Relaxed surfaces of Ba3Ti2O7 (I4/mmm)

Miller indices refer to the conventional cell with roughly a = 4.0 Å, c = 21.2 Å. A slab's termination, or an adsorbate's site, needn't be the most stable one. Unless it was free, the lattice is the bulk crystal's, which may come from another functional.

A (001) slab (3 Ba, 7 O and 2 Ti atoms), relaxed in r2SCAN+rVV10 with the first 2 atoms held:
12
Lattice="3.991 0 0 0 3.991 0 0 0 23.719" pbc="T T F"
O 0 0 11.859
Ba 1.995 1.995 11.859
O 0 0 7.919
Ba 1.995 1.995 7.962
Ti 0 0 9.824
O 1.995 0 9.838
O 0 1.995 9.838
Ti 0 0 13.895
O 1.995 0 13.881
O 0 1.995 13.881
O 0 0 15.8
Ba 1.995 1.995 15.757

A (312) slab (27 Ba, 63 O and 18 Ti atoms), relaxed in r2SCAN+rVV10 with the first 44 atoms held:
108
Lattice="10.9929 0 0 -2.8979 12.2834 0 0 0 27.5533" pbc="T T F"
Ba 3.049 2.016 11.731
O 7.24 4.95 11.66
O 1.653 8.17 11.737
O 5.791 11.091 11.66
O 5.717 2.645 12.056
O 0.131 5.866 12.134
Ba 4.322 8.8 12.063
O -1.318 12.008 12.134
Ti 7.591 3.088 12.285
O 9.544 3.548 12.523
Ba 8.095 9.69 12.523
Ti 0.504 4.009 12.762
O 7.964 1.231 12.913
O 6.515 7.372 12.913
O 2.378 4.451 12.99
Ba 0.876 10.58 12.984
Ba 5.046 5.081 13.316
O 3.544 11.21 13.31
O 0.855 2.147 13.387
O -0.594 8.289 13.387
Ti 5.417 11.652 13.538
Ba 8.819 5.971 13.777
O 7.371 12.112 13.777
Ti 1.229 0.29 14.015
O 3.102 0.732 14.244
O 7.24 3.653 14.166
Ba 1.6 6.861 14.237
O 5.791 9.795 14.166
Ba 5.77 1.361 14.569
O 0.131 4.569 14.64
O 4.268 7.49 14.563
O -1.318 10.711 14.64
Ti 6.142 7.932 14.792
Ba 9.544 2.252 15.03
O 8.095 8.393 15.03
Ti -0.945 8.854 15.268
O 6.515 6.076 15.419
O 5.066 12.217 15.419
Ba 2.325 3.142 15.49
O 0.929 9.296 15.497
O 4.993 3.771 15.816
Ba 3.597 9.926 15.823
O 0.855 0.85 15.894
O -0.594 6.992 15.894
O 8.369 3.119 7.829
Ba 3.741 0.744 8.015
O 0.516 3.856 8.133
O -0.459 10.756 8.427
O 6.107 1.467 8.53
Ti 7.914 1.699 8.678
Ba 8.771 8.504 8.854
O 8.773 0.023 9.07
Ti 1.462 2.895 9.185
O 3.251 3.318 9.193
O 7.309 6.261 9.245
Ba 1.577 9.43 9.339
O 1.515 1.023 9.417
Ba 5.816 4.084 9.379
O 0.125 7.23 9.649
Ba 9.521 4.781 9.749
O 4.216 10.145 9.683
Ti 5.973 10.563 9.906
O 8.112 10.884 9.946
Ti -1.045 11.331 10.071
O 6.517 8.734 10.309
O 7.996 2.441 10.406
O 0.955 11.957 10.393
Ba 2.291 5.827 10.472
O 4.937 6.302 10.834
Ba 6.343 0.212 10.928
O 0.851 3.445 10.855
Ti 6.768 6.785 10.893
O -0.587 9.612 10.872
O 8.844 7.326 11.238
Ba 10.293 1.063 11.268
Ti -0.288 7.668 11.456
Ti 6.934 4.273 16.098
O 8.795 4.615 16.316
Ba 7.346 10.879 16.285
Ba 0.303 11.729 16.626
O 7.233 2.33 16.681
Ti -0.122 5.156 16.66
O 1.71 5.64 16.72
O 5.795 8.497 16.698
Ba 4.355 6.115 17.081
O -1.35 9.501 17.147
O 0.129 3.208 17.244
O 2.793 12.268 17.16
Ti 7.691 0.61 17.483
O 9.527 1.057 17.608
Ti 0.673 1.379 17.648
Ba 8.118 7.161 17.804
O 2.43 1.796 17.871
O 6.521 4.712 17.905
O 5.131 10.918 18.136
Ba 5.069 2.512 18.215
Ba 0.83 7.858 18.175
O -0.663 5.681 18.309
O 3.395 8.623 18.361
Ti 5.184 9.046 18.369
O -2.127 11.919 18.483
Ba 8.868 3.438 18.699
Ti -1.268 10.242 18.875
O 0.539 10.475 19.023
O 7.105 1.186 19.127
O 6.13 8.085 19.42
Ba 2.905 11.198 19.538
O -1.723 8.823 19.724

A (211) slab (36 Ba, 84 O and 24 Ti atoms), relaxed in r2SCAN+rVV10 with the first 54 atoms held:
144
Lattice="10.9929 0 0 -4.3468 17.3108 0 0 0 26.4714" pbc="T T F"
O 1.58 3.157 11.289
O -0.594 11.812 11.289
Ba -1.449 6.997 11.457
Ba -3.622 15.652 11.457
O 8.689 2.182 11.625
O 6.515 10.837 11.625
Ba 5.77 6.05 11.784
Ba 3.597 14.705 11.784
O 3.102 5.38 12.015
O 0.929 14.035 12.015
O 2.304 0.579 12.178
Ti 1.229 4.909 12.177
O 0.131 9.234 12.178
Ti -0.945 13.565 12.177
O -0.724 4.419 12.346
O -2.898 13.074 12.346
Ti 8.315 3.928 12.516
O 7.24 8.259 12.515
Ti 6.142 12.584 12.516
O 5.066 16.914 12.515
O 6.442 3.458 12.678
O 4.268 12.113 12.678
Ba 3.773 2.788 12.909
Ba 1.6 11.443 12.909
O 0.855 6.656 13.067
O -1.318 15.311 13.067
Ba 0 1.84 13.236
Ba -2.173 10.496 13.236
O 7.964 5.68 13.404
O 5.791 14.336 13.404
Ba 7.219 0.893 13.562
Ba 5.046 9.548 13.562
O 4.551 0.223 13.794
O 2.378 8.878 13.794
O 1.58 4.077 13.957
Ti 0.504 8.408 13.956
O -0.594 12.733 13.957
Ti -1.669 17.063 13.956
O -1.449 7.917 14.125
O -3.622 16.573 14.125
O 8.689 3.102 14.293
Ti 7.591 7.427 14.294
O 6.515 11.757 14.293
Ti 5.417 16.082 14.294
O 5.717 6.956 14.456
O 3.544 15.612 14.456
Ba 3.049 6.286 14.687
Ba 0.876 14.942 14.687
O 2.304 1.499 14.846
O 0.131 10.154 14.846
Ba -0.724 5.339 15.014
Ba -2.898 13.994 15.014
O 9.413 0.523 15.182
O 7.24 9.179 15.182
O -2.473 15.259 7.524
Ba 0.349 0.083 7.899
O 1.794 6.335 7.871
O 5.984 12.967 7.975
O 7.87 3.962 8.157
Ba 5.223 7.772 8.338
Ba 2.913 16.392 8.276
O 0.488 15.658 8.517
O -1.398 6.008 8.643
O 1.555 2.286 8.731
O -0.539 11.045 8.739
Ti 0.331 6.679 8.807
Ti -1.324 15.526 8.785
O 8.719 1.161 8.984
Ti 7.67 5.457 9.032
O 6.445 9.865 9.042
O 5.711 5.341 9.063
O 3.396 13.87 9.136
Ti 5.223 14.043 9.078
Ba 3.042 4.485 9.199
O 5.421 15.879 9.224
Ba 0.928 13.027 9.311
Ba -2.905 12.005 9.389
O 0.264 8.337 9.513
Ba -0.737 3.446 9.552
O -1.99 17.043 9.563
Ba 6.518 2.577 9.85
O 7.298 7.361 9.793
Ba 4.37 11.064 10.014
Ti -0.15 10.154 10.208
Ti 2.097 1.562 10.332
O 3.909 2.002 10.319
O 0.845 5.706 10.336
O -1.387 14.343 10.259
O 1.73 10.633 10.355
O -0.041 0.859 10.525
Ti 7.068 9.096 10.591
O -2.162 9.614 10.576
Ti 9.102 0.584 10.685
O 7.974 4.747 10.726
O 5.795 13.443 10.739
O 4.814 8.495 10.762
O 2.88 17.098 10.755
Ba 2.311 8.015 11.192
Ba 0.234 16.684 11.231
Ba 4.239 12.963 15.24
Ba 6.509 4.321 15.279
O 4.005 3.841 15.709
O 0.845 7.589 15.745
O 1.593 12.549 15.717
O -1.323 16.204 15.732
Ti -0.283 11.752 15.787
O -0.012 2.722 15.895
Ti 1.752 3.24 15.88
O -2.133 11.477 15.946
O 7.09 1.702 16.117
O 7.975 6.63 16.135
Ti 6.722 10.774 16.139
O 4.91 10.334 16.153
O 5.86 15.304 16.212
Ti 8.97 2.182 16.263
Ba 4.449 1.272 16.457
Ba 2.301 9.759 16.621
O 1.522 4.975 16.679
Ba -1.436 8.889 16.919
O 6.462 12.604 16.909
O 8.556 3.999 16.958
Ba 0.732 0.331 17.083
O -0.948 13.768 17.247
Ba 3.545 16.62 17.161
Ba 5.778 7.851 17.273
O 1.077 15.777 17.335
O 2.375 2.471 17.429
Ti 1.149 6.879 17.439
O 3.109 6.995 17.409
Ti -0.751 15.604 17.394
O 0.101 11.175 17.487
O 9.359 1.291 17.732
Ti 8.488 5.657 17.665
O 7.264 10.05 17.74
Ti 5.796 14.121 17.686
O -0.776 6.328 17.828
O 3.984 13.989 17.954
Ba 3.597 4.564 18.133
Ba 1.56 13.254 18.196
O 0.949 8.374 18.314
O -1.512 16.68 18.496
O 7.026 6.001 18.601
Ba -2.522 12.253 18.572
O 6.946 14.388 18.948

A (110) slab (12 Ba, 28 O and 8 Ti atoms), relaxed in r2SCAN+rVV10 with the first 20 atoms held:
48
Lattice="5.6441 0 0 -2.8221 10.6245 0 0 0 27.0882" pbc="T T F"
O 0 0 12.133
Ba 2.822 0 12.133
Ti 0 2.021 12.133
Ba 2.822 3.904 12.133
O 0 3.959 12.133
Ba 0 6.72 12.133
O 2.822 6.665 12.133
Ti 2.822 8.604 12.133
O 1.411 2.009 13.544
O 4.233 2.009 13.544
O -1.411 8.615 13.544
O 1.411 8.615 13.544
Ba 0 0 14.955
O 2.822 0 14.955
Ti 2.822 2.021 14.955
Ba 0 3.904 14.955
O 2.822 3.959 14.955
O 0 6.665 14.955
Ba 2.822 6.72 14.955
Ti 0 8.604 14.955
O 4.367 2.057 8.159
O -1.545 8.567 8.159
Ba 0 0 9.252
O 2.822 0 9.266
Ti 3.072 2.007 9.348
O 2.689 3.895 9.337
Ba 0.036 3.97 9.274
O 0.133 6.73 9.337
Ba 2.786 6.654 9.274
Ti -0.25 8.618 9.348
O 1.251 1.968 10.636
O 1.571 8.657 10.636
O 4.152 2.021 10.824
O -1.33 8.604 10.824
O 1.33 2.021 16.264
O 1.492 8.604 16.264
O 4.073 1.968 16.452
O -1.251 8.657 16.452
Ti 0.25 2.007 17.741
Ti 2.572 8.618 17.741
O 0 0 17.822
Ba 2.822 0 17.836
O -0.133 3.895 17.751
Ba 2.858 3.97 17.814
Ba -0.036 6.654 17.814
O 2.955 6.73 17.751
O 1.545 2.057 18.929
O 1.277 8.567 18.929
